Relaxed surfaces of ScInCo4 (F-43m)

Miller indices refer to the conventional cell with roughly a = 6.9 Å. A slab's termination, or an adsorbate's site, needn't be the most stable one. Unless it was free, the lattice is the bulk crystal's, which may come from another functional.

A (111) slab (12 Co, 3 In and 3 Sc atoms, net moment 19 μB), relaxed in r2SCAN with the first 6 atoms held:
18
Lattice="4.8997 0 0 -2.4498 4.2432 0 0 0 25.3981" pbc="T T F"
In 0 0 11.451
Co 2.45 1.414 11.961
Sc 0 2.829 12.451
Co 1.233 0.712 13.948
Co 3.667 0.712 13.948
Co 2.45 2.819 13.948
In 2.45 1.414 7.485
Co 0 2.829 8.071
Sc 0 0 8.461
Co -1.219 2.125 9.957
Co 1.219 2.125 9.957
Co 0 4.237 9.957
In 0 2.829 15.397
Co 0 0 15.927
Sc 2.45 1.414 16.505
Co 0 1.439 17.856
Co -1.203 3.523 17.856
Co 1.203 3.523 17.856

A (111) slab (24 Co, 6 In and 6 Sc atoms, net moment 38 μB), relaxed in r2SCAN with the first 16 atoms held:
36
Lattice="4.8997 0 0 0 8.4864 0 0 0 26.9016" pbc="T T F"
In 0 0 11.451
In 2.45 4.243 11.451
Co 2.45 1.414 11.961
Co 0 5.658 11.961
Sc 0 2.829 12.451
Sc 2.45 7.072 12.451
Co 1.233 0.712 13.948
Co 3.667 0.712 13.948
Co 2.45 2.819 13.948
Co 1.217 4.955 13.948
Co 3.683 4.955 13.948
Co 0 7.063 13.948
In 0 2.829 15.451
In 2.45 7.072 15.451
Co 0 0 15.961
Co 2.45 4.243 15.961
In 2.45 1.396 7.482
Co 0 2.662 8.093
Co 2.45 7.119 8.149
Sc 2.45 4.245 8.481
Sc 0 8.381 8.457
Co 0 4.232 9.89
Co 1.209 6.326 9.91
Co 3.691 6.326 9.91
Co 1.231 2.108 9.964
Co 3.669 2.108 9.964
Co 2.45 8.467 9.99
Sc 2.45 1.43 16.435
Sc 0 5.636 16.567
Co 2.45 5.645 17.832
Co 1.221 3.48 17.939
Co 3.678 3.48 17.939
Co 1.251 7.823 17.889
Co 3.648 7.823 17.889
Co 0 1.424 18.055
In 2.45 1.411 19.355

A (100) slab (24 Co, 6 In and 6 Sc atoms, net moment 37.5 μB), relaxed in r2SCAN:
36
Lattice="6.9292 0 0 0 6.9292 0 0 0 25.2937" pbc="T T F"
Sc 0 0 7.715
Co 4.399 0.786 8.469
Co 6.147 2.53 8.491
Co 0.782 4.4 8.491
Co 2.53 6.143 8.469
In 1.929 1.939 8.895
In 5 4.99 8.895
Co 4.336 2.592 10.048
Co 2.593 4.337 10.048
Co 6.062 0.844 10.115
Co 0.867 6.085 10.115
Sc 3.465 0 10.856
Sc 0 3.465 10.906
Co 0.867 0.864 11.803
Co 2.585 2.583 11.788
Co 4.344 4.346 11.788
Co 6.062 6.066 11.803
In 5.168 1.732 12.647
In 1.761 5.197 12.647
Co 2.585 0.881 13.506
Co 0.867 2.601 13.49
Co 6.062 4.328 13.49
Co 4.344 6.048 13.506
Sc 0 0 14.388
Sc 3.465 3.465 14.438
Co 4.336 0.873 15.246
Co 6.062 2.62 15.179
Co 0.867 4.309 15.179
Co 2.593 6.056 15.246
In 1.929 1.525 16.398
In 5 5.404 16.398
Co 6.147 0.935 16.803
Co 4.399 2.679 16.824
Co 2.53 4.25 16.824
Co 0.782 5.994 16.803
Sc 0 3.465 17.579

A (110) slab (20 Co, 5 In and 5 Sc atoms, net moment 32.1 μB), relaxed in r2SCAN:
30
Lattice="4.8997 0 0 0 6.9292 0 0 0 27.1329" pbc="T T F"
Co 0 2.532 7.689
In 0 5.269 8.482
Sc 2.45 3.458 8.686
Co 1.21 0.826 8.762
Co 3.69 0.826 8.762
Co 2.45 5.984 9.734
Co 0 2.656 9.941
In 2.45 1.732 11.141
Co 1.246 4.369 11.114
Co 3.654 4.369 11.114
Sc 0 6.896 11.069
Co 2.45 6.058 12.313
Co 0 2.632 12.357
Co 1.215 0.873 13.566
Co 3.684 0.873 13.566
Sc 2.45 3.472 13.566
In 0 5.238 13.566
Co 0 2.632 14.775
Co 2.45 6.058 14.82
In 2.45 1.732 15.992
Co 1.246 4.369 16.019
Co 3.654 4.369 16.019
Sc 0 6.896 16.064
Co 0 2.656 17.192
Co 2.45 5.984 17.399
Co 1.21 0.826 18.371
Co 3.69 0.826 18.371
Sc 2.45 3.458 18.447
In 0 5.269 18.65
Co 0 2.532 19.444

A (311) slab (20 Co, 5 In and 5 Sc atoms, net moment 31.6 μB), relaxed in r2SCAN with the first 11 atoms held:
30
Lattice="4.8997 0 0 -2.4498 8.1252 0 0 0 24.5609" pbc="T T F"
Co 1.217 2.588 10.577
Co 3.683 2.588 10.577
Co 0 6.653 10.591
In 2.45 5.171 10.843
Co 2.45 0.729 11.628
Sc 0 4.432 12.41
Co 2.45 2.96 12.68
Co -1.217 7.02 12.666
Co 1.217 7.02 12.666
In 0 1.477 12.932
Co 2.45 5.161 13.718
Co 2.45 7.974 7.651
Sc 2.45 3.71 8.266
In 2.45 0.689 8.536
Co 0 2.089 8.573
Co -1.229 6.223 8.609
Co 1.229 6.223 8.609
Co 0 4.348 9.484
Sc 0 0.005 10.317
Sc 2.45 0.749 14.5
Co 1.25 3.361 14.764
Co 3.649 3.361 14.764
Co 2.45 7.354 14.77
In 0 5.913 15.047
Co 0 1.493 15.801
Sc 2.45 5.136 16.535
Co -1.208 7.859 16.686
Co 1.208 7.859 16.686
Co 0 3.604 16.773
In 2.45 2.206 17.179

A (331) slab (28 Co, 7 In and 7 Sc atoms, net moment 45.1 μB), relaxed in r2SCAN with the first 16 atoms held:
42
Lattice="4.8997 0 0 2.4498 10.6785 0 0 0 25.8223" pbc="T T F"
Co 1.233 5.345 11.224
Co 3.667 5.345 11.224
Co 4.9 10.675 11.235
In 2.45 2.81 11.822
Co 2.45 7.299 12.014
Sc 4.9 1.124 12.219
Co 4.9 3.93 12.824
Co 3.683 9.279 12.814
Co 6.116 9.279 12.814
In 4.9 6.744 13.411
Co 2.45 0.555 13.603
Sc 2.45 5.058 13.809
Co 1.217 2.535 14.403
Co 3.683 2.535 14.403
Co 2.45 7.865 14.414
In 0 0 15.001
Sc 0.031 0.005 7.612
Co 4.914 2.817 8.242
Co 3.738 8.133 8.204
Co 6.13 8.169 8.205
In 4.926 5.626 8.49
Co 4.907 10.034 8.871
Sc 2.469 3.899 9.011
Co 2.456 6.648 9.523
Co 1.257 1.389 9.573
Co 3.654 1.381 9.559
In 2.44 9.548 10.298
Co 4.907 3.372 10.449
Sc 4.873 7.786 10.634
Co 4.898 4.468 15.192
Sc 4.896 8.975 15.395
Co 2.448 1.174 15.978
Co 3.643 6.457 15.987
Co 6.155 6.458 15.984
In 2.45 4.02 16.813
Co 2.449 8.373 16.86
Sc 4.901 2.236 16.966
Co 4.901 5.126 17.462
Co 3.695 10.286 17.495
Co 6.103 10.285 17.494
In 4.9 7.829 18.108
Co 2.451 1.482 18.199

A (211) slab (32 Co, 8 In and 8 Sc atoms, net moment 50.7 μB), relaxed in r2SCAN with the first 18 atoms held:
48
Lattice="4.8997 0 0 0 12.0016 0 0 0 25.5034" pbc="T T F"
Co 1.233 10.505 10.981
Co 3.667 10.505 10.981
In 0 1 11.693
Co 2.45 2.504 11.703
Sc 0 4.001 11.693
Co 0 8.491 11.693
Co 1.217 6.504 12.396
Co 3.683 6.504 12.396
Sc 2.45 0 13.108
Co 2.45 4.491 13.108
In 2.45 9.001 13.108
Co 0 10.505 13.117
Co 1.233 2.504 13.81
Co 3.667 2.504 13.81
Co 0 0.49 14.522
In 0 5.001 14.522
Co 2.45 6.504 14.531
Sc 0 8.001 14.522
In 2.45 1.067 7.476
Sc 2.45 4.142 7.496
Co 0 2.478 7.623
Co 2.45 8.4 7.7
Co 1.212 6.524 8.265
Co 3.688 6.524 8.265
In 0 8.997 8.648
Co 0 4.475 8.785
Co 2.45 10.481 8.849
Sc 0 11.976 8.867
Co 1.235 2.499 9.587
Co 3.665 2.499 9.587
Co 2.45 0.448 10.285
In 2.45 4.991 10.306
Co 0 6.473 10.344
Sc 2.45 8.014 10.319
Co 1.202 10.533 15.231
Co 3.697 10.533 15.231
Co 0 2.491 15.925
In 2.45 1.034 15.961
Sc 2.45 4.07 15.977
Co 2.45 8.539 15.952
Co 1.197 6.612 16.572
Co 3.702 6.612 16.572
Sc 0 0.001 17.27
Co 0 4.634 17.301
Co 2.45 10.477 17.258
In 0 8.995 17.411
Co 1.222 2.702 17.859
Co 3.678 2.702 17.859

A (210) slab (28 Co, 7 In and 7 Sc atoms, net moment 44.5 μB), relaxed in r2SCAN with the first 15 atoms held:
42
Lattice="6.9292 0 0 -3.4646 7.747 0 0 0 25.3611" pbc="T T F"
Co 0.872 3.489 10.944
Co 2.593 7.367 10.934
Sc 0 6.198 11.324
Co 4.336 1.159 11.703
Co 2.593 5.028 11.713
In -1.732 3.874 12.098
Co 2.593 2.719 12.483
Co -2.593 6.588 12.493
Sc 0 1.549 12.873
Co 2.593 0.38 13.263
Co 0.872 4.258 13.253
In 1.732 6.972 13.648
Co 4.336 1.939 14.043
Co -0.872 5.818 14.032
Sc 3.465 4.648 14.422
In 5.251 2.376 7.571
Co 2.701 1.218 7.985
Co 4.302 4.926 8.057
Sc 3.485 7.686 8.311
Co 0.894 2.552 8.629
Co -0.819 6.578 8.665
In 1.651 5.33 8.845
Co 4.392 0.306 9.301
Co -0.823 4.232 9.377
Sc 3.44 3.083 9.836
Co 6.063 1.895 10.221
Co 4.303 5.798 10.169
In 1.74 0.761 10.602
Co -0.895 3.442 14.781
Co -2.599 7.325 14.805
In 1.734 2.307 15.13
Co 6.002 1.145 15.609
Co 0.773 5.004 15.568
Sc 0.067 7.737 16.072
Co 4.363 2.689 16.369
Co 2.651 6.52 16.375
Co 0.965 0.343 17.002
Co 2.636 4.146 17.042
In -1.816 5.42 16.968
Sc -0.067 2.959 17.443
Co 0.959 5.64 17.702
Co 2.387 1.952 17.775
